Relaxed structures from a DFT study of these cases:
- RuO4 adsorbed on α-cristobalite SiO2(101) with 4.9 single silanols per nm²
- the reaction O-H* + RuO4 → O-RuO3(OH)* on α-cristobalite SiO2(101) with 4.9 single silanols per nm²

They can include metastable forms and reference structures, such as a clean host or a free molecule. Learned potentials proposed many of the starting structures, and made any amorphous part.

A slab (H16O68RuSi32), relaxed in r2SCAN+rVV10 with the first 40 atoms held:
117
Lattice="12.8567 0 0 -2.0524 12.6918 0 0 0 25" pbc="T T F"
H 7.08 2.814 6
H 3.353 5.987 6
H -0.375 9.16 6
H 8.755 12.333 6
H 1.73 0.184 6.474
H 10.859 3.357 6.474
H 7.132 6.53 6.474
H 3.405 9.703 6.474
O 5.86 1.102 7.332
O 2.133 4.275 7.332
O 11.262 7.448 7.332
O 7.535 10.621 7.332
Si 6.589 2.542 7.355
Si 2.862 5.715 7.355
Si -0.866 8.888 7.355
Si 8.264 12.061 7.355
Si 2.254 0.294 7.843
O 9.266 0.518 7.774
Si 11.383 3.467 7.843
O 5.539 3.691 7.774
Si 7.656 6.64 7.843
O 1.812 6.864 7.774
Si 3.929 9.813 7.843
O 10.942 10.037 7.774
O 0 2.816 7.898
O 9.129 5.989 7.898
O 5.402 9.162 7.898
O 1.675 12.335 7.898
Si 5.232 0.017 8.345
O 2.383 1.84 8.29
Si 1.505 3.19 8.345
O 11.512 5.013 8.29
Si 10.634 6.363 8.345
O 7.785 8.186 8.29
Si 6.907 9.536 8.345
O 4.058 11.358 8.29
O 7.806 2.577 8.414
O 4.078 5.75 8.414
O 0.351 8.923 8.414
O 9.48 12.096 8.414
Si 9.107 1.72 8.853
O 10.407 2.677 8.863
Si 5.377 4.891 8.852
O 6.679 5.848 8.863
Si 1.65 8.064 8.854
O 2.952 9.021 8.863
Si 10.781 11.238 8.854
O -0.775 12.195 8.863
O 5.244 0.661 9.821
O 1.525 3.843 9.818
O 10.652 7.008 9.822
O 6.898 10.177 9.827
O 5.19 4.302 10.345
O 8.94 1.148 10.357
O 1.458 7.49 10.352
O 10.595 10.67 10.356
O 0.03 2.209 11.22
Si 0.832 3.618 11.25
O 9.146 5.392 11.241
O 1.711 11.714 11.248
Si 4.554 0.436 11.256
Si 9.962 6.791 11.259
O 5.42 8.561 11.282
Si 6.224 9.966 11.277
O 3.541 1.655 11.571
O -0.178 4.835 11.57
O 8.969 8.022 11.577
O 5.237 11.2 11.613
Si 9.389 1.398 11.894
Si 5.645 4.539 11.882
Si 1.915 7.713 11.893
Si 11.051 10.905 11.894
O 10.852 0.787 12.204
O 9.506 2.97 12.231
O 7.114 3.935 12.162
O 5.76 6.112 12.215
O 3.379 7.098 12.161
O 2.03 9.283 12.247
O -0.341 10.296 12.174
O -1.683 12.479 12.235
O 5.708 0.47 12.388
Si 12.409 1.169 12.375
O 1.985 3.631 12.385
Si 8.659 4.336 12.378
O 11.113 6.797 12.397
Si 4.926 7.483 12.397
O 7.397 9.978 12.39
Si 1.212 10.665 12.389
Si 3.31 2.768 12.728
Si -0.416 5.937 12.737
Si 8.723 9.126 12.74
O 8.318 0.634 12.836
O 4.581 3.763 12.827
O 0.847 6.941 12.835
O 9.979 10.143 12.837
Si 4.992 12.329 12.753
O -0.166 1.87 13.823
O 8.901 5.009 13.843
O 1.466 11.34 13.85
O 5.15 8.095 13.882
H 0.75 1.811 14.136
O 2.948 2.032 14.137
O -0.762 5.187 14.141
H 9.807 4.953 14.179
H 6.062 8.146 14.195
O 8.399 8.385 14.153
H 2.367 11.269 14.194
O 4.631 11.666 14.192
H 3.362 1.181 14.32
H -0.378 4.316 14.29
H 8.763 7.503 14.29
H 5.306 11.126 14.616
O 7.385 11.274 15.087
O 10.086 1.257 15.238
O 10.018 12.057 15.224
Ru 8.458 12.403 15.743
O 8.395 12.331 17.421

A slab (H16O68RuSi32), relaxed in r2SCAN+rVV10 with the first 40 atoms held:
117
Lattice="12.8567 0 0 -2.0524 12.6918 0 0 0 25" pbc="T T F"
H 7.08 2.814 6
H 3.353 5.987 6
H -0.375 9.16 6
H 8.755 12.333 6
H 1.73 0.184 6.474
H 10.859 3.357 6.474
H 7.132 6.53 6.474
H 3.405 9.703 6.474
O 5.86 1.102 7.332
O 2.133 4.275 7.332
O 11.262 7.448 7.332
O 7.535 10.621 7.332
Si 6.589 2.542 7.355
Si 2.862 5.715 7.355
Si -0.866 8.888 7.355
Si 8.264 12.061 7.355
Si 2.254 0.294 7.843
O 9.266 0.518 7.774
Si 11.383 3.467 7.843
O 5.539 3.691 7.774
Si 7.656 6.64 7.843
O 1.812 6.864 7.774
Si 3.929 9.813 7.843
O 10.942 10.037 7.774
O 0 2.816 7.898
O 9.129 5.989 7.898
O 5.402 9.162 7.898
O 1.675 12.335 7.898
Si 5.232 0.017 8.345
O 2.383 1.84 8.29
Si 1.505 3.19 8.345
O 11.512 5.013 8.29
Si 10.634 6.363 8.345
O 7.785 8.186 8.29
Si 6.907 9.536 8.345
O 4.058 11.358 8.29
O 7.806 2.577 8.414
O 4.078 5.75 8.414
O 0.351 8.923 8.414
O 9.48 12.096 8.414
Si 1.649 8.064 8.848
Si 9.108 1.72 8.853
O 10.408 2.677 8.863
Si 5.378 4.892 8.854
O 6.679 5.849 8.863
O 2.952 9.019 8.866
Si 10.776 11.237 8.851
O -0.774 12.188 8.865
O 5.253 0.629 9.839
O 1.533 3.831 9.825
O 10.67 7.012 9.82
O 6.92 10.181 9.823
O 1.443 7.472 10.337
O 10.544 10.663 10.342
O 8.936 1.154 10.355
O 5.194 4.326 10.357
O 9.207 5.351 11.218
Si 4.61 0.423 11.303
O 0.119 2.148 11.251
Si 0.879 3.577 11.273
Si 9.997 6.764 11.258
O 5.474 8.541 11.27
Si 6.267 9.956 11.277
O 1.709 11.735 11.32
O 3.624 1.662 11.62
O -0.15 4.776 11.613
O 8.98 7.968 11.595
O 5.257 11.165 11.621
Si 9.422 1.38 11.885
Si 5.682 4.546 11.887
Si 1.931 7.693 11.862
Si 11.054 10.843 11.868
O -0.336 10.192 12.028
O 10.891 0.761 12.133
O 7.153 3.932 12.126
O 3.405 7.082 12.089
O 2.052 9.261 12.222
O 9.547 2.949 12.25
O 5.801 6.115 12.251
O -1.656 12.404 12.262
O 5.771 0.418 12.425
Si 12.444 1.105 12.381
O 2.04 3.621 12.399
Si 8.699 4.315 12.363
O 11.155 6.766 12.39
Si 4.941 7.474 12.366
O 7.44 9.961 12.387
Si 1.186 10.616 12.362
Si -0.378 5.909 12.748
O 8.36 0.628 12.836
Si 3.372 2.779 12.765
O 0.889 6.917 12.831
Si 8.744 9.08 12.751
O 10.024 10.066 12.845
Si 5.069 12.284 12.788
O 4.637 3.781 12.854
O -0.179 1.779 13.846
O 8.915 5.015 13.821
O 1.369 11.251 13.849
O 5.079 8.121 13.862
H 0.725 1.732 14.187
O 3.02 2.07 14.188
H 9.808 4.953 14.186
O -0.701 5.212 14.184
H 5.979 8.201 14.209
O 8.387 8.344 14.158
O 4.959 11.593 14.245
H 8.709 7.445 14.283
H 4.626 10.692 14.286
H 3.529 1.293 14.44
H -0.32 4.343 14.352
H 1.499 10.621 14.565
O 3.124 5.973 14.829
O 2.38 8.632 15.13
Ru 2.906 7.232 15.922
O 4.335 7.535 16.752
O 1.729 6.775 17.031

A slab (H16O68RuSi32), relaxed in r2SCAN+rVV10 with the first 40 atoms held:
117
Lattice="12.8567 0 0 -2.0524 12.6918 0 0 0 25" pbc="T T F"
H 7.08 2.814 6
H 3.353 5.987 6
H -0.375 9.16 6
H 8.755 12.333 6
H 1.73 0.184 6.474
H 10.859 3.357 6.474
H 7.132 6.53 6.474
H 3.405 9.703 6.474
O 5.86 1.102 7.332
O 2.133 4.275 7.332
O 11.262 7.448 7.332
O 7.535 10.621 7.332
Si 6.589 2.542 7.355
Si 2.862 5.715 7.355
Si -0.866 8.888 7.355
Si 8.264 12.061 7.355
Si 2.254 0.294 7.843
O 9.266 0.518 7.774
Si 11.383 3.467 7.843
O 5.539 3.691 7.774
Si 7.656 6.64 7.843
O 1.812 6.864 7.774
Si 3.929 9.813 7.843
O 10.942 10.037 7.774
O 0 2.816 7.898
O 9.129 5.989 7.898
O 5.402 9.162 7.898
O 1.675 12.335 7.898
Si 5.232 0.017 8.345
O 2.383 1.84 8.29
Si 1.505 3.19 8.345
O 11.512 5.013 8.29
Si 10.634 6.363 8.345
O 7.785 8.186 8.29
Si 6.907 9.536 8.345
O 4.058 11.358 8.29
O 7.806 2.577 8.414
O 4.078 5.75 8.414
O 0.351 8.923 8.414
O 9.48 12.096 8.414
Si 9.106 1.719 8.853
O 10.407 2.675 8.863
Si 5.378 4.891 8.852
O 6.679 5.849 8.864
Si 1.651 8.065 8.851
O 2.953 9.02 8.864
Si 10.779 11.238 8.854
O -0.775 12.193 8.864
O 5.249 0.662 9.823
O 1.521 3.833 9.824
O 10.654 7.008 9.823
O 6.92 10.177 9.826
O 5.188 4.307 10.346
O 1.46 7.48 10.345
O 8.922 1.149 10.353
O 10.583 10.666 10.352
O 9.18 5.369 11.245
O 1.708 11.724 11.24
Si 4.565 0.437 11.262
O 0.055 2.193 11.254
Si 0.848 3.606 11.267
Si 9.976 6.779 11.265
O 5.461 8.546 11.276
Si 6.25 9.96 11.272
O 3.557 1.655 11.589
O -0.161 4.823 11.596
O 8.967 7.997 11.592
O 5.243 11.178 11.598
Si 9.388 1.375 11.889
Si 5.659 4.527 11.881
Si 1.93 7.722 11.876
Si 11.056 10.885 11.888
O 7.131 3.924 12.137
O 3.399 7.114 12.14
O -0.333 10.271 12.136
O 10.855 0.762 12.155
O 9.513 2.944 12.249
O 5.776 6.099 12.228
O 2.052 9.295 12.205
O -1.68 12.453 12.251
O 5.722 0.452 12.393
Si 12.404 1.141 12.387
O 2.008 3.633 12.396
Si 8.674 4.316 12.377
O 11.134 6.795 12.396
Si 4.948 7.472 12.381
O 7.411 9.982 12.399
Si 1.212 10.662 12.368
Si 3.329 2.768 12.747
Si -0.392 5.944 12.745
Si 8.731 9.112 12.746
Si 5.002 12.299 12.747
O 8.322 0.607 12.834
O 4.609 3.75 12.833
O 0.873 6.951 12.831
O 10.002 10.107 12.84
O 8.895 4.991 13.844
O 1.444 11.323 13.837
O -0.217 1.81 13.853
O 5.176 8.091 13.875
H 0.69 1.765 14.187
O 2.974 2.04 14.16
H 9.791 4.934 14.2
O -0.717 5.234 14.173
H 6.089 8.072 14.197
O 8.368 8.384 14.157
H 2.324 11.201 14.216
O 4.659 11.589 14.171
H 3.392 1.193 14.346
H 8.785 7.538 14.348
H -0.309 4.382 14.358
H 5.153 10.803 14.419
O 3.261 5.754 14.762
O 2.436 8.377 15.062
Ru 2.948 6.987 15.865
O 4.326 7.321 16.771
O 1.728 6.478 16.904

A slab (H16O68RuSi32), relaxed in r2SCAN+rVV10 with the first 40 atoms held:
117
Lattice="12.8567 0 0 -2.0524 12.6918 0 0 0 25" pbc="T T F"
H 7.08 2.814 6
H 3.353 5.987 6
H -0.375 9.16 6
H 8.755 12.333 6
H 1.73 0.184 6.474
H 10.859 3.357 6.474
H 7.132 6.53 6.474
H 3.405 9.703 6.474
O 5.86 1.102 7.332
O 2.133 4.275 7.332
O 11.262 7.448 7.332
O 7.535 10.621 7.332
Si 6.589 2.542 7.355
Si 2.862 5.715 7.355
Si -0.866 8.888 7.355
Si 8.264 12.061 7.355
Si 2.254 0.294 7.843
O 9.266 0.518 7.774
Si 11.383 3.467 7.843
O 5.539 3.691 7.774
Si 7.656 6.64 7.843
O 1.812 6.864 7.774
Si 3.929 9.813 7.843
O 10.942 10.037 7.774
O 0 2.816 7.898
O 9.129 5.989 7.898
O 5.402 9.162 7.898
O 1.675 12.335 7.898
Si 5.232 0.017 8.345
O 2.383 1.84 8.29
Si 1.505 3.19 8.345
O 11.512 5.013 8.29
Si 10.634 6.363 8.345
O 7.785 8.186 8.29
Si 6.907 9.536 8.345
O 4.058 11.358 8.29
O 7.806 2.577 8.414
O 4.078 5.75 8.414
O 0.351 8.923 8.414
O 9.48 12.096 8.414
Si 9.104 1.719 8.853
O 10.407 2.674 8.864
Si 5.379 4.893 8.852
O 6.68 5.85 8.863
Si 1.65 8.064 8.852
O 2.951 9.022 8.864
Si 10.78 11.238 8.851
O -0.775 12.193 8.864
O 5.243 0.655 9.828
O 1.522 3.832 9.825
O 10.652 7.008 9.823
O 6.929 10.182 9.823
O 1.463 7.473 10.343
O 10.588 10.651 10.344
O 8.904 1.148 10.351
O 5.198 4.322 10.352
O 5.45 8.547 11.242
Si 4.575 0.446 11.277
O 0.033 2.209 11.25
Si 0.841 3.612 11.266
O 9.192 5.366 11.254
Si 9.981 6.78 11.267
Si 6.25 9.955 11.263
O 1.726 11.729 11.287
O 3.577 1.671 11.605
O -0.163 4.834 11.591
O 8.971 7.997 11.596
O 5.244 11.175 11.59
Si 9.383 1.365 11.885
Si 5.67 4.554 11.886
Si 1.937 7.701 11.876
Si 11.06 10.893 11.875
O 10.85 0.746 12.122
O 3.408 7.096 12.137
O -0.329 10.278 12.136
O 9.509 2.933 12.249
O 7.135 3.938 12.153
O 5.797 6.124 12.239
O 2.057 9.275 12.208
O -1.671 12.466 12.2
O 5.739 0.463 12.402
Si 12.394 1.137 12.367
O 1.998 3.627 12.398
Si 8.684 4.313 12.386
O 11.141 6.809 12.396
Si 4.951 7.492 12.373
O 7.406 9.966 12.397
Si 1.219 10.64 12.379
Si -0.393 5.948 12.748
Si 8.739 9.117 12.745
Si 5.008 12.287 12.747
O 8.33 0.591 12.841
Si 3.336 2.792 12.753
O 4.602 3.795 12.835
O 0.885 6.933 12.834
O 10.001 10.126 12.832
O -0.244 1.788 13.843
O 5.173 8.165 13.841
O 8.921 4.982 13.852
O 1.44 11.235 13.883
O 3.004 2.095 14.185
H 9.827 4.939 14.188
O -0.746 5.222 14.162
H 6.071 8.108 14.194
O 8.415 8.405 14.173
H 2.351 11.222 14.209
O 4.65 11.556 14.158
H 0.609 1.614 14.258
H 5.068 10.709 14.345
H -0.311 4.386 14.359
H 8.824 7.552 14.354
H 3.562 1.372 14.483
O -0.521 8.983 14.804
O -1.263 11.638 15.057
Ru -0.769 10.253 15.88
O 0.638 10.563 16.75
O 10.876 9.81 16.959

A slab (H16O68RuSi32), relaxed in r2SCAN+rVV10 with the first 40 atoms held:
117
Lattice="12.8567 0 0 -2.0524 12.6918 0 0 0 25" pbc="T T F"
H 7.08 2.814 6
H 3.353 5.987 6
H -0.375 9.16 6
H 8.755 12.333 6
H 1.73 0.184 6.474
H 10.859 3.357 6.474
H 7.132 6.53 6.474
H 3.405 9.703 6.474
O 5.86 1.102 7.332
O 2.133 4.275 7.332
O 11.262 7.448 7.332
O 7.535 10.621 7.332
Si 6.589 2.542 7.355
Si 2.862 5.715 7.355
Si -0.866 8.888 7.355
Si 8.264 12.061 7.355
Si 2.254 0.294 7.843
O 9.266 0.518 7.774
Si 11.383 3.467 7.843
O 5.539 3.691 7.774
Si 7.656 6.64 7.843
O 1.812 6.864 7.774
Si 3.929 9.813 7.843
O 10.942 10.037 7.774
O 0 2.816 7.898
O 9.129 5.989 7.898
O 5.402 9.162 7.898
O 1.675 12.335 7.898
Si 5.232 0.017 8.345
O 2.383 1.84 8.29
Si 1.505 3.19 8.345
O 11.512 5.013 8.29
Si 10.634 6.363 8.345
O 7.785 8.186 8.29
Si 6.907 9.536 8.345
O 4.058 11.358 8.29
O 7.806 2.577 8.414
O 4.078 5.75 8.414
O 0.351 8.923 8.414
O 9.48 12.096 8.414
Si 9.106 1.719 8.856
O 10.408 2.674 8.864
Si 5.377 4.893 8.856
O 6.68 5.848 8.865
Si 1.648 8.065 8.85
O 2.953 9.017 8.865
Si 10.781 11.239 8.852
O -0.774 12.195 8.863
O 5.259 0.652 9.827
O 1.517 3.837 9.821
O 10.651 7.008 9.82
O 6.935 10.157 9.833
O 1.429 7.492 10.345
O 10.599 10.663 10.349
O 8.917 1.156 10.36
O 5.184 4.343 10.365
O 0.05 2.17 11.226
O 9.181 5.348 11.229
O 1.752 11.677 11.244
Si 4.589 0.403 11.268
Si 0.84 3.582 11.258
Si 9.968 6.766 11.255
O 5.424 8.541 11.253
Si 6.267 9.929 11.28
O 3.576 1.616 11.596
O -0.174 4.789 11.606
O 8.953 7.973 11.59
O 5.27 11.16 11.595
Si 9.382 1.371 11.899
Si 5.641 4.546 11.907
Si 1.908 7.689 11.877
Si 11.062 10.882 11.886
O 3.375 7.049 12.091
O -0.322 10.274 12.144
O 10.852 0.764 12.154
O 7.114 3.945 12.158
O 9.488 2.939 12.275
O 5.748 6.11 12.312
O 2.046 9.25 12.265
O -1.676 12.45 12.253
O 5.743 0.424 12.402
Si 12.402 1.135 12.376
O 2.005 3.585 12.379
Si 8.664 4.321 12.379
O 11.13 6.782 12.38
Si 4.906 7.485 12.365
O 7.414 9.92 12.417
Si 1.227 10.638 12.381
Si 3.328 2.733 12.744
Si -0.416 5.915 12.745
O 8.329 0.589 12.847
O 4.583 3.753 12.844
O 0.865 6.902 12.833
Si 8.756 9.077 12.768
O 10 10.111 12.822
Si 5.022 12.265 12.753
O -0.215 1.823 13.834
O 8.89 5.03 13.831
O 5.103 8.238 13.799
O 1.464 11.323 13.842
H 0.692 1.791 14.167
O 2.995 2 14.16
H 9.795 4.999 14.174
O -0.789 5.215 14.167
H 8.664 7.389 14.225
O 8.572 8.348 14.2
H 2.367 11.263 14.185
O 4.684 11.522 14.162
H 3.345 1.111 14.29
H 5.092 10.661 14.313
H -0.335 4.396 14.391
H 5.431 7.696 14.524
O 2.051 4.827 14.999
O 2.384 7.541 15.305
O 4.565 5.886 15.392
Ru 2.929 6.028 15.787
O 2.734 5.867 17.448

A slab (H16O68RuSi32), relaxed in r2SCAN+rVV10 with the first 40 atoms held:
117
Lattice="12.8567 0 0 -2.0524 12.6918 0 0 0 25" pbc="T T F"
H 7.08 2.814 6
H 3.353 5.987 6
H -0.375 9.16 6
H 8.755 12.333 6
H 1.73 0.184 6.474
H 10.859 3.357 6.474
H 7.132 6.53 6.474
H 3.405 9.703 6.474
O 5.86 1.102 7.332
O 2.133 4.275 7.332
O 11.262 7.448 7.332
O 7.535 10.621 7.332
Si 6.589 2.542 7.355
Si 2.862 5.715 7.355
Si -0.866 8.888 7.355
Si 8.264 12.061 7.355
Si 2.254 0.294 7.843
O 9.266 0.518 7.774
Si 11.383 3.467 7.843
O 5.539 3.691 7.774
Si 7.656 6.64 7.843
O 1.812 6.864 7.774
Si 3.929 9.813 7.843
O 10.942 10.037 7.774
O 0 2.816 7.898
O 9.129 5.989 7.898
O 5.402 9.162 7.898
O 1.675 12.335 7.898
Si 5.232 0.017 8.345
O 2.383 1.84 8.29
Si 1.505 3.19 8.345
O 11.512 5.013 8.29
Si 10.634 6.363 8.345
O 7.785 8.186 8.29
Si 6.907 9.536 8.345
O 4.058 11.358 8.29
O 7.806 2.577 8.414
O 4.078 5.75 8.414
O 0.351 8.923 8.414
O 9.48 12.096 8.414
Si 10.775 11.237 8.85
Si 9.107 1.719 8.853
O 10.408 2.676 8.864
Si 5.379 4.894 8.854
O 6.681 5.849 8.863
Si 1.65 8.066 8.854
O 2.953 9.021 8.864
O -0.774 12.188 8.866
O 5.237 0.624 9.844
O 1.529 3.827 9.825
O 10.665 7.01 9.82
O 6.942 10.184 9.818
O 10.53 10.658 10.336
O 8.929 1.151 10.355
O 5.198 4.337 10.36
O 1.459 7.499 10.356
O 0.108 2.136 11.245
O 9.221 5.329 11.222
O 5.469 8.519 11.21
Si 4.594 0.407 11.309
Si 0.867 3.566 11.268
Si 9.995 6.751 11.258
Si 6.267 9.93 11.253
O 1.712 11.707 11.319
O 3.617 1.646 11.648
O -0.166 4.763 11.604
O 8.965 7.945 11.596
O 5.251 11.138 11.588
Si 9.413 1.36 11.888
Si 5.68 4.557 11.893
Si 1.93 7.692 11.893
Si 11.043 10.833 11.86
O -0.347 10.182 12.007
O 10.883 0.748 12.134
O 7.149 3.941 12.139
O 3.411 7.098 12.127
O 9.524 2.924 12.272
O 5.799 6.124 12.273
O 2.032 9.252 12.308
O -1.665 12.391 12.259
O 5.772 0.4 12.419
Si 12.438 1.093 12.378
O 2.026 3.607 12.394
Si 8.699 4.306 12.373
O 11.155 6.768 12.386
Si 4.953 7.495 12.361
O 7.42 9.935 12.385
Si 1.163 10.613 12.382
Si -0.388 5.894 12.744
Si 8.734 9.064 12.747
O 8.357 0.58 12.832
Si 3.364 2.783 12.778
O 4.628 3.789 12.849
O 0.891 6.88 12.833
O 10.009 10.055 12.834
Si 5.058 12.249 12.751
O -0.183 1.767 13.843
O 8.93 5.009 13.827
O 5.16 8.223 13.809
O 1.269 11.279 13.857
H 0.715 1.7 14.195
O 3.013 2.125 14.219
H 9.834 4.962 14.168
O -0.748 5.184 14.165
H 6.059 8.184 14.167
O 8.378 8.335 14.158
H 4.929 10.522 14.164
O 4.881 11.488 14.184
H -0.346 4.328 14.35
H 8.717 7.443 14.294
H 3.671 1.547 14.625
H 1.664 10.763 14.567
O 5.268 0.751 15.487
O 2.96 10.739 16.143
Ru 3.571 12.241 16.621
O 5.213 12.163 16.947
O 2.794 12.661 18.05

A slab (H16O64Si32), relaxed in r2SCAN+rVV10 with the first 40 atoms held:
112
Lattice="12.8567 0 0 -2.0524 12.6918 0 0 0 25" pbc="T T F"
H 7.08 2.814 6
H 3.353 5.987 6
H -0.375 9.16 6
H 8.755 12.333 6
H 1.73 0.184 6.474
H 10.859 3.357 6.474
H 7.132 6.53 6.474
H 3.405 9.703 6.474
O 5.86 1.102 7.332
O 2.133 4.275 7.332
O 11.262 7.448 7.332
O 7.535 10.621 7.332
Si 6.589 2.542 7.355
Si 2.862 5.715 7.355
Si -0.866 8.888 7.355
Si 8.264 12.061 7.355
Si 2.254 0.294 7.843
O 9.266 0.518 7.774
Si 11.383 3.467 7.843
O 5.539 3.691 7.774
Si 7.656 6.64 7.843
O 1.812 6.864 7.774
Si 3.929 9.813 7.843
O 10.942 10.037 7.774
O 0 2.816 7.898
O 9.129 5.989 7.898
O 5.402 9.162 7.898
O 1.675 12.335 7.898
Si 5.232 0.017 8.345
O 2.383 1.84 8.29
Si 1.505 3.19 8.345
O 11.512 5.013 8.29
Si 10.634 6.363 8.345
O 7.785 8.186 8.29
Si 6.907 9.536 8.345
O 4.058 11.358 8.29
O 7.806 2.577 8.414
O 4.078 5.75 8.414
O 0.351 8.923 8.414
O 9.48 12.096 8.414
Si 9.106 1.719 8.853
O 10.407 2.675 8.864
Si 5.378 4.891 8.853
O 6.679 5.848 8.863
Si 1.65 8.065 8.854
O 2.952 9.021 8.863
Si 10.78 11.238 8.854
O -0.775 12.194 8.863
O 5.248 0.66 9.823
O 1.521 3.834 9.823
O 10.651 7.007 9.822
O 6.919 10.176 9.825
O 8.918 1.149 10.353
O 5.189 4.313 10.35
O 1.462 7.493 10.354
O 10.589 10.669 10.354
O 0.048 2.19 11.244
O 9.169 5.369 11.24
O 1.722 11.708 11.244
Si 4.564 0.43 11.261
Si 0.839 3.604 11.261
Si 9.967 6.778 11.26
O 5.44 8.544 11.258
Si 6.24 9.953 11.267
O 3.553 1.647 11.586
O -0.173 4.819 11.585
O 8.959 7.998 11.582
O 5.238 11.176 11.594
Si 9.379 1.376 11.89
Si 5.649 4.539 11.888
Si 1.92 7.713 11.894
Si 11.05 10.889 11.893
O 10.847 0.768 12.158
O 9.499 2.946 12.248
O 7.119 3.934 12.155
O 5.765 6.109 12.24
O 3.389 7.106 12.161
O -0.336 10.284 12.153
O 2.036 9.282 12.257
O -1.69 12.457 12.259
O 5.721 0.454 12.393
Si 12.395 1.147 12.384
O 1.996 3.625 12.393
Si 8.666 4.321 12.379
O 11.122 6.795 12.393
Si 4.937 7.487 12.388
O 7.4 9.971 12.396
Si 1.212 10.663 12.382
Si 3.321 2.763 12.74
Si -0.409 5.933 12.74
Si 8.724 9.108 12.741
Si 4.997 12.294 12.744
O 8.316 0.604 12.835
O 4.59 3.761 12.832
O 0.858 6.934 12.834
O 9.992 10.108 12.836
O -0.224 1.828 13.846
O 8.905 5.001 13.841
O 1.447 11.343 13.845
O 5.178 8.144 13.857
H 0.683 1.787 14.18
O 2.969 2.034 14.154
H 9.81 4.955 14.177
O -0.76 5.202 14.152
H 6.086 8.105 14.187
O 8.376 8.373 14.151
H 2.35 11.293 14.186
O 4.645 11.578 14.163
H 3.365 1.174 14.327
H -0.369 4.338 14.321
H 8.774 7.512 14.321
H 5.094 10.755 14.38
